Relaxed structures from a DFT study of these cases:
- interstitial Cl in CoAl (Pm-3m)
- a neutral Al vacancy in CoAl (Pm-3m)
- Cl trapped at a vacancy of Al in CoAl (Pm-3m)
- a neutral Co vacancy in CoAl (Pm-3m)
- Cl trapped at a vacancy of Co in CoAl (Pm-3m)
- Cl migration by the interstitial mechanism in CoAl (Pm-3m)

They can include metastable forms, forms that only their symmetry keeps from distorting, and reference structures, such as a clean host or a free molecule. Many lattices were held, and may come from another functional. Learned potentials proposed many of the starting structures, and made any amorphous part.

A supercell (54 Al, 1 Cl and 54 Co atoms), relaxed in r2SCAN:
109
Lattice="8.4637 0 8.4637 0 8.4637 8.4637 0 -8.4637 8.4637" pbc="T T T"
Al 1.389 -1.464 4.276
Al 1.227 1.41 4.701
Co 5.642 -0.005 5.646
Co 2.83 -0.029 5.671
Al 1.409 -4.224 7.033
Al 1.408 -1.418 7.073
Al 4.234 -1.413 7.062
Al 4.223 1.411 7.061
Al 1.408 4.239 7.073
Al 1.413 1.411 7.174
Co 2.824 -2.805 8.452
Co 5.647 -2.804 8.458
Co 2.827 -0.003 8.483
Co 5.641 0 8.458
Co 2.826 2.825 8.483
Co 2.823 5.626 8.452
Al 1.228 -7.054 9.405
Al 1.389 -4.179 9.83
Al 4.28 -4.171 9.827
Al 1.389 7 9.83
Al 1.409 -1.399 9.88
Al 4.235 -1.392 9.878
Al 7.05 -1.411 9.878
Al 1.405 1.411 9.894
Al 4.232 1.411 9.879
Al 7.039 1.41 9.867
Al 1.409 4.221 9.88
Al 4.235 4.213 9.878
Cl 2.067 -7.052 11.285
Co 5.636 -5.63 11.285
Co 2.919 -5.264 11.285
Co 2.835 -2.755 11.284
Co 5.655 -2.798 11.285
Co 2.82 0.012 11.285
Co 5.641 0.008 11.284
Co 8.45 -0.032 11.285
Co 2.82 2.81 11.285
Co 5.64 2.813 11.285
Co 2.835 5.576 11.285
Co 5.655 5.62 11.284
Co 2.918 8.086 11.284
Al 4.265 -7.053 12.722
Al 1.389 -4.178 12.739
Al 4.28 -4.17 12.743
Al 7.051 -4.229 12.687
Al 1.409 -1.4 12.689
Al 4.235 -1.392 12.691
Al 7.05 -1.411 12.692
Al 1.405 1.411 12.676
Al 4.232 1.41 12.691
Al 7.039 1.411 12.702
Al 1.408 4.221 12.689
Al 4.235 4.214 12.691
Al 7.05 4.233 12.691
Al 4.279 6.992 12.742
Co 2.83 -5.613 14.135
Co 5.642 -5.638 14.11
Co 8.448 -5.637 14.085
Co 2.823 -2.805 14.118
Co 5.647 -2.805 14.111
Co 8.451 -2.831 14.112
Co 2.826 -0.004 14.087
Co 5.642 0 14.112
Co 2.827 2.825 14.087
Co 5.641 2.821 14.111
Co 2.823 5.626 14.117
Co 5.647 5.626 14.111
Co 8.451 5.652 14.111
Co 8.403 -0.062 14.183
Co 8.404 2.883 14.182
Al 1.413 1.41 15.396
Al 7.037 -7.053 15.493
Al 4.234 -4.229 15.526
Al 7.032 -4.217 15.492
Al 1.408 -1.418 15.496
Al 4.234 -1.413 15.507
Al 7.032 -1.426 15.542
Al 4.224 1.411 15.508
Al 7.037 1.411 15.54
Al 4.234 4.235 15.507
Al 7.031 4.248 15.541
Al 7.031 7.038 15.492
Co 5.642 -5.643 16.922
Co 8.404 -5.581 16.851
Co 5.647 -2.838 16.922
Co 8.451 -2.812 16.922
Co 2.83 -0.03 16.898
Co 5.641 -0.005 16.923
Co 8.448 -0.006 16.949
Co 5.642 2.826 16.923
Co 8.448 2.828 16.949
Co 2.83 2.851 16.898
Co 8.451 5.633 16.922
Co 8.403 8.402 16.851
Al 7.05 -4.231 18.342
Al 4.279 -1.472 18.29
Al 7.051 -1.413 18.346
Al 4.266 1.411 18.311
Al 7.05 4.234 18.346
Al 7.044 1.41 18.353
Co 8.451 -5.611 19.748
Co 8.461 -2.807 19.748
Co 5.635 -0.013 19.748
Co 8.457 0.002 19.749
Co 8.457 2.82 19.748
Co 8.461 5.628 19.748
Al 7.044 1.411 21.144
Al 7.051 -1.413 21.15
Co 8.448 -0.006 22.548

A supercell (53 Al, 1 Cl and 54 Co atoms), relaxed in r2SCAN:
108
Lattice="8.4637 0 8.4637 0 8.4637 8.4637 0 -8.4637 8.4637" pbc="T T T"
Co 0.002 0.019 2.812
Al 1.412 -1.548 4.233
Cl 1.409 0.928 4.235
Co 0.001 -5.643 5.643
Co 0.004 0.021 5.652
Co 2.821 0.019 5.654
Al 1.412 -4.232 7.053
Al 1.412 -1.418 7.066
Al 4.233 -1.406 7.054
Al 4.238 1.419 7.06
Al 1.412 1.452 7.105
Al 1.412 4.234 7.053
Co -0.001 -2.818 8.465
Co 2.824 -2.818 8.465
Co 5.644 -2.817 8.465
Co 0.001 0.003 8.471
Co 2.823 0.002 8.471
Co 5.643 0.002 8.464
Co 2.829 2.831 8.484
Co -0.001 5.646 8.464
Al 1.412 -7.011 9.825
Al 1.412 -4.23 9.877
Al 4.232 -4.228 9.876
Al 1.412 -1.408 9.879
Al 4.232 -1.407 9.877
Al 7.054 -1.406 9.875
Al 1.412 1.413 9.883
Al 4.232 1.412 9.877
Al 7.049 1.418 9.869
Al 1.412 4.232 9.877
Al 4.235 4.237 9.874
Al 1.412 7.046 9.864
Co 2.82 -8.444 11.277
Co 2.851 -5.621 11.254
Co 0.001 -2.814 11.286
Co 2.823 -2.814 11.286
Co 5.644 -2.817 11.285
Co 0.003 0.002 11.289
Co 2.821 0.002 11.288
Co 5.641 0.004 11.286
Co 0.001 2.821 11.286
Co 2.823 2.821 11.286
Co 5.628 2.832 11.28
Co 2.827 5.634 11.281
Al 4.278 -7.013 12.697
Al 1.412 -4.264 12.697
Al 4.23 -4.231 12.697
Al 7.055 -4.231 12.697
Al 1.412 -1.415 12.697
Al 4.231 -1.408 12.697
Al 7.047 -1.414 12.697
Al 1.412 1.409 12.697
Al 4.227 1.413 12.697
Al 7.009 1.451 12.697
Al 1.412 4.206 12.697
Al 4.233 4.232 12.697
Al 7.058 4.233 12.697
Al 4.24 7.05 12.697
Co 5.647 -8.46 14.107
Co 2.85 -5.622 14.138
Co 5.659 -5.632 14.113
Co 0.001 -2.814 14.107
Co 2.822 -2.814 14.107
Co 5.644 -2.817 14.108
Co 8.461 -2.829 14.112
Co 0.003 0.002 14.104
Co 2.821 0.002 14.105
Co 5.641 0.004 14.107
Co 2.823 2.821 14.107
Co 5.628 2.832 14.114
Co 8.436 2.843 14.14
Co 2.827 5.634 14.112
Co 5.644 5.646 14.108
Al 7.055 -7.052 15.516
Al 4.232 -4.228 15.517
Al 7.052 -4.226 15.518
Al 1.412 -1.408 15.514
Al 4.233 -1.407 15.516
Al 7.055 -1.405 15.518
Al 1.411 1.413 15.51
Al 4.232 1.412 15.516
Al 7.049 1.419 15.524
Al 4.235 4.237 15.519
Al 7.055 4.236 15.517
Al 7.055 7.057 15.516
Co 5.644 -5.636 16.928
Co 8.458 -5.632 16.91
Co 2.824 -2.817 16.928
Co 5.644 -2.817 16.928
Co 0.001 0.003 16.922
Co 2.823 0.003 16.922
Co 5.643 0.002 16.929
Co 2.829 2.831 16.91
Co 5.644 2.828 16.929
Co 8.458 2.832 16.947
Al 7.055 -4.228 18.34
Al 4.233 -1.406 18.339
Al 7.055 -1.407 18.341
Al 4.238 1.419 18.334
Al 7.055 1.412 18.341
Al 7.052 4.237 18.339
Co 8.436 -5.621 19.718
Co 5.644 -2.817 19.748
Co 5.659 2.832 19.744
Co 8.461 5.634 19.745
Co 5.647 0.004 19.75
Al 7.056 -1.408 21.16
Al 7.06 1.413 21.16

A supercell (54 Al, 1 Cl and 53 Co atoms), relaxed in r2SCAN:
108
Lattice="8.4637 0 8.4637 0 8.4637 8.4637 0 -8.4637 8.4637" pbc="T T T"
Co 0.001 -2.817 2.818
Co 2.818 0.001 2.818
Co 0.002 2.817 2.817
Co 0 0.001 2.884
Al 1.41 -1.409 4.242
Al 1.411 1.41 4.242
Co 0.001 -5.647 5.647
Co 0.001 -2.82 5.643
Co 2.822 -2.821 5.643
Co 2.821 0.001 5.643
Co 5.648 0.001 5.648
Co 0.001 2.82 5.643
Co 2.822 2.822 5.643
Co 0.001 0 5.668
Al 1.41 -4.22 7.054
Al 1.408 -1.407 7.056
Al 4.22 -1.408 7.054
Al 1.408 1.407 7.056
Al 4.221 1.409 7.054
Al 1.41 4.221 7.054
Co 0.001 -5.573 8.464
Co 2.818 -5.646 8.464
Co 0.001 -2.793 8.464
Co 2.822 -2.821 8.464
Co 5.647 -2.816 8.464
Co 0.001 0 8.464
Co 2.794 0.001 8.464
Co 5.578 0 8.464
Cl 8.437 -0.014 8.454
Co 0.001 2.794 8.464
Co 2.822 2.822 8.464
Co 5.648 2.817 8.464
Co 0.002 5.578 8.464
Co 2.818 5.647 8.465
Al 1.458 -7.007 9.918
Al 1.41 -4.22 9.874
Al 4.232 -4.232 9.87
Al 7.003 -1.462 9.927
Al 1.408 -1.406 9.871
Al 4.221 -1.408 9.874
Al 1.408 1.408 9.871
Al 4.221 1.409 9.873
Al 7.008 1.462 9.922
Al 1.41 4.221 9.874
Al 4.232 4.232 9.87
Al 1.461 7.008 9.921
Co 2.839 -5.625 11.302
Co 5.643 -5.642 11.285
Co 0.001 -2.819 11.285
Co 2.822 -2.821 11.285
Co 5.625 -2.839 11.303
Co 0.001 0.001 11.26
Co 2.82 0.001 11.285
Co 5.648 0.001 11.281
Co 0.001 2.82 11.285
Co 2.822 2.821 11.285
Co 5.627 2.839 11.302
Co 2.839 5.626 11.302
Co 5.643 5.643 11.285
Al 4.232 -7.058 12.696
Al 1.406 -4.232 12.696
Al 4.232 -4.232 12.696
Al 7.06 -4.232 12.696
Al 1.411 -1.409 12.685
Al 4.232 -1.404 12.696
Al 7.055 -1.409 12.707
Al 1.41 1.41 12.686
Al 4.232 1.406 12.696
Al 7.055 1.41 12.707
Al 1.406 4.232 12.696
Al 4.232 4.231 12.695
Al 7.06 4.232 12.696
Al 4.232 7.059 12.696
Co 0.001 0 14.042
Co 5.626 -5.625 14.089
Co 0.001 -2.816 14.11
Co 2.839 -2.838 14.089
Co 5.643 -2.821 14.107
Co 2.817 0.001 14.111
Co 5.645 0 14.107
Co 2.838 2.838 14.091
Co 5.643 2.822 14.107
Co 5.625 5.625 14.088
Al 7.005 -7.001 15.468
Al 4.232 -4.231 15.522
Al 7.055 -4.218 15.518
Al 1.463 -1.458 15.471
Al 4.246 -1.409 15.518
Al 7.058 -1.406 15.52
Al 4.245 1.409 15.518
Al 7.057 1.407 15.52
Al 1.458 1.457 15.474
Al 4.232 4.232 15.522
Al 7.056 4.22 15.518
Al 7.002 7 15.465
Co 5.643 -2.821 16.928
Co 2.891 -0.001 16.927
Co 5.671 0 16.928
Co 5.643 2.822 16.928
Al 7.056 -4.219 18.337
Al 4.245 -1.409 18.338
Al 7.058 -1.406 18.335
Al 4.245 1.41 18.337
Al 7.058 1.408 18.335
Al 7.056 4.221 18.337
Co 5.644 0.001 19.749
Al 7.055 -1.409 21.148
Al 7.055 1.41 21.149

A supercell (54 Al, 1 Cl and 53 Co atoms), relaxed in r2SCAN:
108
Lattice="8.4637 0 8.4637 0 8.4637 8.4637 0 -8.4637 8.4637" pbc="T T T"
Co 2.806 0 2.818
Al 1.407 -1.408 4.244
Al 1.407 1.409 4.244
Co -0.001 -2.818 5.644
Co 2.82 -2.819 5.644
Co 2.823 0.001 5.647
Co 0 2.819 5.644
Co 2.82 2.82 5.644
Co -0.001 0 5.677
Al 1.407 -4.217 7.056
Al 1.411 -1.405 7.058
Al 4.234 -1.411 7.052
Al 1.411 1.406 7.059
Al 4.234 1.412 7.052
Al 1.407 4.218 7.056
Co 2.808 -5.644 8.464
Co 2.825 -2.816 8.464
Co 0.002 0 8.464
Co 2.824 0 8.464
Co 5.638 0 8.464
Cl 8.046 0 8.466
Co 2.825 2.817 8.464
Co 2.808 5.645 8.464
Al 1.426 -7.037 9.886
Al 1.407 -4.217 9.872
Al 4.224 -4.236 9.87
Al 1.411 -1.405 9.869
Al 4.234 -1.411 9.876
Al 1.411 1.406 9.869
Al 4.234 1.412 9.876
Al 1.407 4.218 9.872
Al 4.224 4.237 9.87
Al 1.426 7.038 9.886
Al 7 -1.512 9.973
Al 7 1.513 9.973
Co 0.006 -5.64 11.287
Co 2.823 -5.636 11.291
Co 5.635 -5.644 11.284
Co 5.616 -2.85 11.315
Co 0 -2.818 11.283
Co 2.82 -2.819 11.283
Co 0 0 11.251
Co 2.824 0.001 11.281
Co 5.646 0 11.292
Co 0 2.819 11.283
Co 2.82 2.82 11.283
Co 5.616 2.851 11.315
Co 0.006 5.641 11.287
Co 2.824 5.637 11.291
Co 5.635 5.644 11.283
Co 8.461 0 11.366
Al 4.224 -7.058 12.691
Al 1.407 -4.231 12.696
Al 4.214 -4.232 12.696
Al 7.059 -4.232 12.696
Al 1.407 -1.408 12.683
Al 4.224 -1.405 12.7
Al 7.051 -1.41 12.718
Al 1.407 1.409 12.683
Al 4.224 1.406 12.7
Al 7.052 1.41 12.718
Al 1.407 4.232 12.696
Al 4.214 4.232 12.696
Al 7.059 4.232 12.696
Al 4.224 7.059 12.691
Co 5.617 -5.613 14.077
Co 0.006 -2.822 14.104
Co 2.823 -2.827 14.1
Co 5.635 -2.819 14.108
Co 2.806 0 14.11
Co 5.634 0 14.111
Co 0.006 2.823 14.104
Co 2.824 2.828 14.101
Co 5.635 2.82 14.108
Co 5.616 5.614 14.077
Al 7.001 -6.952 15.419
Al 7.001 6.952 15.419
Al 4.224 -4.227 15.521
Al 7.052 -4.207 15.518
Al 1.425 -1.425 15.505
Al 4.231 -1.406 15.52
Al 7.052 -1.404 15.523
Al 1.425 1.426 15.505
Al 4.231 1.407 15.521
Al 7.052 1.405 15.523
Al 4.224 4.228 15.521
Al 7.052 4.208 15.517
Co 5.645 -5.634 16.928
Co 8.461 -5.555 16.928
Co 5.633 -2.816 16.927
Co 8.463 -2.783 16.928
Co 2.858 0 16.928
Co 5.654 0 16.927
Co 5.634 2.817 16.927
Co 8.463 2.784 16.928
Co 5.645 5.635 16.927
Co 8.46 5.556 16.927
Al 7.052 -4.207 18.337
Al 4.231 -1.406 18.335
Al 7.052 -1.404 18.332
Al 4.231 1.407 18.335
Al 7.052 1.405 18.332
Al 7.052 4.208 18.338
Co 5.634 0.001 19.744
Al 7.052 -1.41 21.137
Al 7.052 1.41 21.137
Co 8.461 0 22.489
Co 5.646 0 22.563
